Relaxed structures: Fr2NbF6

One point defect at a time was put into Fr2NbF6: Nb interstitial; Fr interstitial. The perfect cell has 27 atoms. Its lattice was held, and the atoms relaxed.

Fr2NbF6 (P-3m1), relaxed in PBEsol:
{"group": "P-3m1", "cell": {"a": 6.404, "c": 5.078}, "sites": [["F", "6i", 0.1492, 0.2984, 0.7847], ["Fr", "2d", "1/3", "2/3", 0.2992], ["Nb", "1a", 0, 0, 0]]}

A neutral Nb interstitial in Fr2NbF6 (P-3m1), 27-atom cell, relaxed in PBEsol:
{"group": "P-1", "cell": {"a": 8.173, "b": 8.173, "c": 8.173, "alpha": 85.47, "beta": 85.47, "gamma": 85.47}, "sites": [["F", "2i", 0.0646, 0.2175, 0.9182], ["F", "2i", 0.0689, 0.432, 0.2443], ["F", "2i", 0.0835, 0.9211, 0.7809], ["F", "2i", 0.2255, 0.1283, 0.4307], ["F", "2i", 0.2274, 0.9321, 0.0687], ["F", "2i", 0.2396, 0.4144, 0.6018], ["F", "2i", 0.3588, 0.2789, 0.1367], ["F", "2i", 0.3771, 0.5677, 0.2706], ["F", "2i", 0.4947, 0.7261, 0.5671], ["Fr", "2i", 0.1326, 0.8102, 0.4255], ["Fr", "2i", 0.2608, 0.578, 0.909], ["Fr", "2i", 0.4274, 0.0878, 0.7667], ["Nb", "1a", 0, 0, 0], ["Nb", "1g", 0, 0.5, 0.5], ["Nb", "2i", 0.2833, 0.3581, 0.3582]]}

A neutral Fr interstitial in Fr2NbF6 (P-3m1), 27-atom cell, relaxed in PBEsol:
{"group": "P-1", "cell": {"a": 8.173, "b": 8.173, "c": 8.173, "alpha": 85.47, "beta": 85.47, "gamma": 85.47}, "sites": [["F", "2i", 0.0532, 0.2223, 0.8985], ["F", "2i", 0.0725, 0.9119, 0.7808], ["F", "2i", 0.172, 0.4022, 0.2147], ["F", "2i", 0.2301, 0.9368, 0.0654], ["F", "2i", 0.2323, 0.2051, 0.4692], ["F", "2i", 0.3484, 0.4962, 0.5548], ["F", "2i", 0.4142, 0.5879, 0.2294], ["F", "2i", 0.4437, 0.2564, 0.1365], ["F", "2i", 0.4649, 0.7983, 0.5639], ["Fr", "1g", 0, 0.5, 0.5], ["Fr", "2i", 0.1768, 0.8791, 0.4111], ["Fr", "2i", 0.2297, 0.5808, 0.9092], ["Fr", "2i", 0.4027, 0.1079, 0.7908], ["Nb", "1a", 0, 0, 0], ["Nb", "2i", 0.3762, 0.3733, 0.3428]]}
